Relaxed structures: C2/c Bi2Ti4O11(201) on Fm-3m PbS(110)

2 cells of Bi2Ti4O11(201) on 5 of PbS(110), with [010] along [1-1-2]; the film is strained by +1.6% and −4.8% in the plane and +1.9% along its normal. The learned potential PET-MAD placed the film on the substrate, for up to three pairs of terminations. DFT then relaxed up to 6 Å on each side of the interface, with the rest of the substrate held and the rest of the film rigid, and the same atoms of each slab alone.

The interface (24 Bi, 132 O, 55 Pb, 55 S and 48 Ti atoms), relaxed in r2SCAN+rVV10:
314
Lattice="4.2033 5.9444 0 -12.6099 11.8888 0 0 0 56" pbc="T T F"
Pb 0.002 0.223 7.005
Pb -4.202 6.167 7.005
Pb 0.002 6.167 7.005
Pb -8.405 12.112 7.005
Pb -4.202 12.112 7.005
S -0.003 2.885 7.08
S -8.409 8.829 7.08
S -4.206 8.829 7.08
S -0.003 8.829 7.08
S -8.409 14.773 7.08
Pb -2.104 3.016 8.923
Pb 2.099 3.016 8.923
S -6.305 5.978 8.855
S -2.101 5.978 8.855
S 2.102 5.978 8.855
Pb -6.307 8.96 8.923
Pb -2.104 8.96 8.923
S -10.508 11.923 8.855
S -6.305 11.923 8.855
Pb -6.307 14.905 8.923
Pb -0.002 0.081 11.226
Pb -4.205 6.025 11.226
Pb -0.002 6.025 11.226
Pb -8.408 11.97 11.226
Pb -4.205 11.97 11.226
S 0.002 2.871 11.253
S -8.404 8.815 11.253
S -4.201 8.815 11.253
S 0.002 8.815 11.253
S -8.404 14.759 11.253
Pb -2.102 2.972 13.248
Pb 2.102 2.972 13.248
S -6.305 5.944 13.248
S -2.102 5.944 13.248
S 2.102 5.944 13.248
Pb -6.305 8.917 13.248
Pb -2.102 8.917 13.248
S -10.508 11.889 13.248
S -6.305 11.889 13.248
Pb -6.305 14.861 13.248
Pb 0 0 15.35
S 0 2.972 15.35
Pb -4.203 5.944 15.35
Pb 0 5.944 15.35
S -8.407 8.917 15.35
S -4.203 8.917 15.35
S 0 8.917 15.35
Pb -8.407 11.889 15.35
Pb -4.203 11.889 15.35
S -8.407 14.861 15.35
Pb -2.102 2.972 17.452
Pb 2.102 2.972 17.452
S -6.305 5.944 17.452
S -2.102 5.944 17.452
S 2.102 5.944 17.452
Pb -6.305 8.917 17.452
Pb -2.102 8.917 17.452
S -10.508 11.889 17.452
S -6.305 11.889 17.452
Pb -6.305 14.861 17.452
Pb 0 0 19.553
S 0 2.972 19.553
Pb -4.203 5.944 19.553
Pb 0 5.944 19.553
S -8.407 8.917 19.553
S -4.203 8.917 19.553
S 0 8.917 19.553
Pb -8.407 11.889 19.553
Pb -4.203 11.889 19.553
S -8.407 14.861 19.553
Pb -2.102 2.972 21.655
Pb 2.102 2.972 21.655
S -6.305 5.944 21.655
S -2.102 5.944 21.655
S 2.102 5.944 21.655
Pb -6.305 8.917 21.655
Pb -2.102 8.917 21.655
S -10.508 11.889 21.655
S -6.305 11.889 21.655
Pb -6.305 14.861 21.655
S -4.269 8.979 23.631
S 0.028 3.033 23.663
Pb -4.223 5.94 23.666
Pb 0.012 5.877 23.661
S -8.398 8.951 23.744
S 0.12 8.963 23.653
Pb -8.39 11.851 23.726
Pb -4.219 11.877 23.693
S -8.421 14.94 23.719
Pb -8.383 17.791 23.665
Pb -2.101 8.903 25.742
S -2.073 5.926 25.846
Pb -2.068 2.951 25.897
S -6.267 5.958 25.855
S -6.505 11.905 25.927
S -10.532 11.923 26.023
S 2.086 5.982 26.12
Pb -6.344 8.902 26.054
Pb -6.316 14.847 26.05
Pb -10.463 14.907 26.073
Pb -4.167 5.778 27.599
S -0.038 8.977 27.613
S -3.921 8.872 27.76
S -8.445 9.082 27.931
Pb -4.282 11.666 27.942
Pb -8.442 11.769 27.906
Pb -8.394 17.716 27.875
Pb -0.144 6.154 27.985
S -8.457 15.018 27.978
S 0.062 3.159 28.058
O -5.27 10.42 29.72
O -3.028 12.496 29.806
O -4.385 4.717 30.25
O 0.751 7.216 30.347
O -2.244 7.492 30.261
O -1.285 4.67 30.419
Ti 0.073 3.448 30.468
Bi -2.293 9.671 30.542
O 1.58 4.604 30.558
O -0.607 1.664 30.736
Bi -4.474 6.892 30.762
O -10.768 14.017 30.808
O -8.675 17.046 30.886
Ti 2.208 6.375 31
O -10.114 11.208 31.079
O -5.249 14.34 31.101
O -7.381 11.46 31.199
Ti -11.543 12.389 31.332
O -7.995 14.22 31.266
Ti -9.475 15.326 31.253
O -7.067 8.947 31.431
Ti -5.65 10.242 31.358
Ti -3.525 13.091 31.359
Ti -8.702 10.108 31.485
Ti -6.588 13.133 31.6
Bi -3.134 3.842 31.693
Bi -0.992 6.682 31.767
O -4.976 11.971 31.865
O -4.174 9.077 31.964
O -6.246 6.139 32.108
O -1.041 8.97 32.23
O -3.219 5.968 32.31
O -0.209 3.684 32.562
O 1.805 6.599 32.726
O -9.626 15.481 33.047
O -11.628 12.437 33.11
O -8.822 10.215 33.358
O -6.71 13.283 33.465
O -5.848 10.166 33.651
O -3.652 13.313 33.703
Ti -6.341 6.127 34.022
Ti -4.29 9.106 33.992
O -4.981 7.374 34.105
O -2.928 10.348 34.083
Bi -6.817 15.596 34.148
O -4.724 4.895 34.219
O -2.595 7.857 34.157
Bi -8.908 12.598 34.157
Ti -0.446 3.84 34.272
O -1.911 4.956 34.425
Ti -3.334 6.147 34.504
Ti 1.603 6.842 34.529
O 0.201 7.966 34.51
Ti -1.281 9.141 34.504
O -1.18 2.118 34.721
Ti 2.502 3.92 34.839
O 0.907 5.098 34.768
Ti 0.401 0.951 34.883
O 1.218 2.604 34.857
O 3.332 5.572 34.91
Bi -5.275 12.401 34.94
Bi -7.402 9.367 34.994
O -10.641 11.635 35.332
O -8.569 14.597 35.304
O -7.631 11.589 35.487
O -5.53 14.561 35.487
O -4.723 9.346 35.881
O -2.621 12.318 35.881
O -3.479 6.247 36.311
O -1.377 9.219 36.311
O -0.572 4.012 36.701
O 1.53 6.984 36.701
O 0.348 0.952 36.896
O 2.45 3.924 36.896
Bi -2.679 3.361 37.23
Bi -0.578 6.333 37.23
O -9.382 12.967 37.334
O -7.28 15.939 37.334
Ti -10.753 11.734 37.355
Ti -8.651 14.707 37.355
O -9.091 10.489 37.451
O -6.99 13.461 37.451
Ti -4.842 9.458 37.686
O -6.265 10.633 37.732
Ti -2.74 12.43 37.686
O -4.163 13.605 37.732
Ti -7.74 11.755 37.775
Ti -5.639 14.727 37.775
O -5.581 7.747 38.005
O -3.48 10.719 38.005
O -5.283 5.28 38.128
Ti -3.92 6.527 38.113
O -3.182 8.252 38.128
Ti -1.819 9.499 38.113
Bi 0.731 3.216 38.252
Bi 2.833 6.188 38.252
O -2.439 5.37 38.559
O -0.337 8.342 38.559
O -1.472 2.41 38.765
O 0.63 5.382 38.765
O -11.2 11.999 39.151
O -9.099 14.971 39.151
O -7.856 11.863 39.579
O -5.754 14.835 39.579
O -4.974 9.571 39.961
O -2.872 12.543 39.961
O -4.011 6.606 40.168
O -1.91 9.578 40.168
Bi -7.183 8.773 40.479
Bi -5.082 11.746 40.479
O -3.266 3.721 40.598
Ti -2.533 5.449 40.62
O -1.164 6.693 40.598
Ti -0.431 8.422 40.62
O -0.867 4.225 40.721
O 1.235 7.198 40.721
O -0.194 1.328 40.99
Ti -1.611 2.519 41.048
O 1.908 4.3 40.99
Ti 0.49 5.491 41.048
Ti -11.322 12.112 40.959
Ti -9.22 15.084 40.959
O -9.966 13.372 41.275
O -7.865 16.344 41.275
O -9.676 10.895 41.392
Ti -8.309 12.131 41.378
O -7.574 13.868 41.392
Ti -6.208 15.104 41.378
Bi -5.868 5.661 41.499
Bi -3.766 8.633 41.499
O -6.796 11.022 41.832
O -4.695 13.995 41.832
O -5.878 7.968 42.024
O -3.777 10.94 42.024
O -2.969 5.724 42.418
O -0.868 8.696 42.418
O -1.726 2.625 42.848
O 0.376 5.598 42.848
O -11.428 12.279 43.237
O -9.327 15.252 43.237
O -8.407 12.191 43.432
O -6.305 15.164 43.432
Bi 0.902 2.595 43.769
Bi 3.003 5.567 43.769
O -7.679 9.353 43.822
O -5.577 12.325 43.822
O -5.264 9.826 43.936
Ti -6.871 11.019 43.873
O -3.162 12.798 43.936
Ti -4.769 13.991 43.873
Ti -3.076 5.782 44.232
O -4.547 6.99 44.246
Ti -5.964 8.081 44.245
Ti -0.974 8.754 44.232
O -2.445 9.962 44.246
Ti -3.862 11.054 44.245
O -3.843 4.094 44.534
O -1.742 7.066 44.534
O -1.432 4.591 44.597
O 0.67 7.563 44.597
Bi -10.174 11.276 44.591
Bi -8.072 14.248 44.591
Ti -2.18 2.859 44.752
Ti -0.079 5.832 44.752
O -0.657 1.7 45.056
O 1.445 4.672 45.056
O -10.289 13.6 45.357
O -8.187 16.573 45.357
O -7.384 11.36 45.659
O -5.283 14.332 45.659
O -6.238 8.296 46.025
O -4.137 11.269 46.025
O -3.262 5.901 46.484
O -1.161 8.873 46.484
O -2.247 2.97 46.657
O -0.145 5.942 46.657
Bi -3.338 8.031 47.118
Bi -1.236 11.004 47.118
O 0.6 3.023 47.225
O 2.702 5.996 47.225
Ti -10.41 13.726 47.226
Ti -8.308 16.698 47.226
Ti -7.542 11.477 47.438
Ti -5.44 14.449 47.438
Ti -0.865 1.837 47.511
Ti 1.236 4.809 47.511
O -8.986 12.62 47.6
O -6.885 15.592 47.6
O -11.729 12.446 47.693
O -9.627 15.419 47.693
Ti -6.561 8.501 47.789
Ti -4.459 11.473 47.789
O -8.326 9.798 47.895
O -6.225 12.77 47.895
Bi -2.115 4.848 48.123
Bi -0.013 7.821 48.123
O -5.922 10.3 48.093
O -3.82 13.272 48.093
O -5.197 7.525 48.372
O -3.096 10.497 48.372
O -4.172 4.248 48.587
O -2.071 7.22 48.587
O -1.49 2.317 49
O 0.612 5.289 49

The strained slab of C2/c Bi2Ti4O11(201) alone (24 Bi, 132 O and 48 Ti atoms), relaxed in r2SCAN+rVV10:
204
Lattice="4.2033 5.9444 0 -12.6099 11.8888 0 0 0 33.6" pbc="T T F"
O -7.016 6.778 7.163
O -4.914 9.75 7.163
O -4.401 4.662 7.59
O -2.299 7.634 7.59
O -1.274 4.456 7.832
O 0.827 7.429 7.832
Bi -4.532 6.792 8.028
Bi -2.43 9.764 8.028
O -0.533 1.666 8.069
O 1.568 4.638 8.069
O -10.739 14.061 8.275
O -8.638 17.033 8.275
Ti 0.101 3.464 8.364
Ti 2.203 6.436 8.364
O -7.321 11.427 8.474
O -5.219 14.399 8.474
O -10.071 11.247 8.59
O -7.969 14.219 8.59
Ti -5.579 10.156 8.656
Ti -11.524 12.383 8.727
Ti -3.478 13.128 8.656
Ti -9.422 15.355 8.727
Ti -8.642 10.143 8.934
Ti -6.541 13.115 8.934
O -7.041 8.97 8.957
O -4.94 11.942 8.957
Bi -3.172 3.83 9.07
Bi -1.07 6.802 9.07
O -6.227 6.124 9.495
O -4.126 9.096 9.495
O -3.215 6.003 9.672
O -1.113 8.975 9.672
O -0.197 3.659 10.138
O 1.904 6.631 10.138
O -11.665 12.491 10.51
O -9.563 15.463 10.51
O -8.77 10.259 10.806
O -6.668 13.231 10.806
O -5.796 10.263 11.098
O -3.694 13.235 11.098
Ti -6.363 6.145 11.41
Ti -4.261 9.117 11.41
O -4.699 4.894 11.611
O -5.003 7.387 11.556
O -2.598 7.866 11.611
O -2.901 10.359 11.556
Bi -8.884 12.6 11.568
Bi -6.782 15.572 11.567
Ti -0.479 3.884 11.917
O -1.898 4.987 11.914
Ti -3.37 6.181 11.926
Ti 1.622 6.856 11.917
O 0.204 7.959 11.914
Ti -1.269 9.154 11.926
O -1.181 2.142 12.219
O 0.921 5.114 12.219
Ti 0.423 0.952 12.289
O 1.237 2.612 12.34
Ti 2.525 3.924 12.289
O 3.339 5.584 12.34
Bi -7.348 9.411 12.398
Bi -5.246 12.383 12.398
O -10.64 11.639 12.74
O -8.538 14.611 12.74
O -7.628 11.597 12.918
O -5.527 14.569 12.918
O -4.72 9.353 13.312
O -2.618 12.325 13.312
O -3.476 6.254 13.742
O -1.374 9.226 13.742
O -0.569 4.019 14.132
O 1.533 6.992 14.132
O 0.351 0.959 14.326
O 2.453 3.931 14.326
Bi -2.676 3.368 14.661
Bi -0.575 6.34 14.661
Ti -10.75 11.742 14.786
O -9.379 12.974 14.765
Ti -8.648 14.714 14.786
O -7.277 15.946 14.765
O -9.088 10.497 14.882
O -6.987 13.469 14.882
Ti -4.839 9.465 15.117
Ti -2.737 12.437 15.117
O -6.262 10.64 15.163
Ti -7.737 11.763 15.206
O -4.16 13.612 15.163
Ti -5.636 14.735 15.206
O -5.578 7.754 15.436
O -3.477 10.726 15.436
Ti -3.917 6.535 15.544
Ti -1.816 9.507 15.544
O -5.28 5.287 15.559
O -3.179 8.259 15.559
Bi 0.734 3.223 15.682
Bi 2.836 6.195 15.682
O -2.436 5.377 15.99
O -0.334 8.349 15.99
O -1.469 2.418 16.196
O 0.633 5.39 16.196
O -11.197 12.006 16.582
O -9.096 14.979 16.582
O -7.853 11.87 17.01
O -5.751 14.843 17.01
O -4.971 9.578 17.391
O -2.869 12.55 17.391
O -4.008 6.613 17.599
O -1.907 9.585 17.599
Bi -7.18 8.781 17.91
Bi -5.079 11.753 17.91
O -3.263 3.728 18.029
O -1.161 6.7 18.029
Ti -2.53 5.457 18.051
Ti -0.428 8.429 18.051
O -0.864 4.233 18.152
O 1.238 7.205 18.152
O -0.191 1.335 18.421
O 1.911 4.308 18.421
Ti -11.319 12.119 18.389
Ti -9.217 15.092 18.389
Ti -1.608 2.527 18.479
Ti 0.493 5.499 18.479
O -9.963 13.38 18.706
O -7.862 16.352 18.706
O -9.673 10.903 18.823
Ti -8.306 12.139 18.809
O -7.571 13.875 18.823
Ti -6.205 15.111 18.809
Bi -5.865 5.668 18.93
Bi -3.763 8.641 18.93
O -6.793 11.03 19.262
O -4.692 14.002 19.262
O -5.875 7.975 19.454
O -3.774 10.947 19.454
O -2.966 5.732 19.849
O -0.865 8.704 19.849
O -1.723 2.633 20.279
O 0.379 5.605 20.279
O -11.425 12.287 20.668
O -9.324 15.259 20.668
O -8.404 12.199 20.863
O -6.302 15.171 20.863
Bi 0.905 2.603 21.2
Bi 3.006 5.575 21.2
O -7.676 9.361 21.253
Ti -6.868 11.027 21.304
O -5.574 12.333 21.253
Ti -4.766 13.999 21.304
O -5.261 9.834 21.367
O -3.159 12.806 21.367
Ti -3.073 5.79 21.663
O -4.544 6.997 21.677
Ti -5.961 8.089 21.676
Ti -0.971 8.762 21.663
O -2.442 9.969 21.677
Ti -3.859 11.061 21.676
O -3.84 4.101 21.965
O -1.429 4.599 22.028
O -1.739 7.074 21.965
O 0.673 7.571 22.028
Bi -10.171 11.284 22.022
Bi -8.069 14.256 22.022
Ti -2.177 2.867 22.183
Ti -0.076 5.839 22.183
O -0.654 1.707 22.487
O 1.448 4.679 22.487
O -10.286 13.608 22.788
O -8.184 16.58 22.788
O -7.381 11.368 23.09
O -5.28 14.34 23.09
O -6.235 8.304 23.456
O -4.133 11.276 23.456
O -3.259 5.908 23.915
O -1.158 8.88 23.915
O -2.244 2.978 24.088
O -0.142 5.95 24.088
Bi -3.335 8.039 24.549
Bi -1.233 11.011 24.549
O 0.603 3.031 24.655
O 2.705 6.003 24.655
Ti -10.407 13.734 24.657
Ti -8.305 16.706 24.657
Ti -0.862 1.844 24.942
Ti 1.239 4.817 24.942
Ti -7.539 11.484 24.869
Ti -5.437 14.457 24.869
O -8.984 12.628 25.031
O -6.882 15.6 25.031
O -11.726 12.454 25.123
O -9.624 15.426 25.123
Ti -6.558 8.508 25.22
Ti -4.456 11.48 25.22
O -8.323 9.805 25.326
O -6.222 12.778 25.326
O -5.919 10.307 25.524
O -3.817 13.279 25.524
Bi -2.112 4.856 25.553
Bi -0.01 7.828 25.553
O -5.194 7.533 25.803
O -3.093 10.505 25.803
O -4.169 4.255 26.017
O -2.068 7.228 26.017
O -1.487 2.325 26.431
O 0.615 5.297 26.431
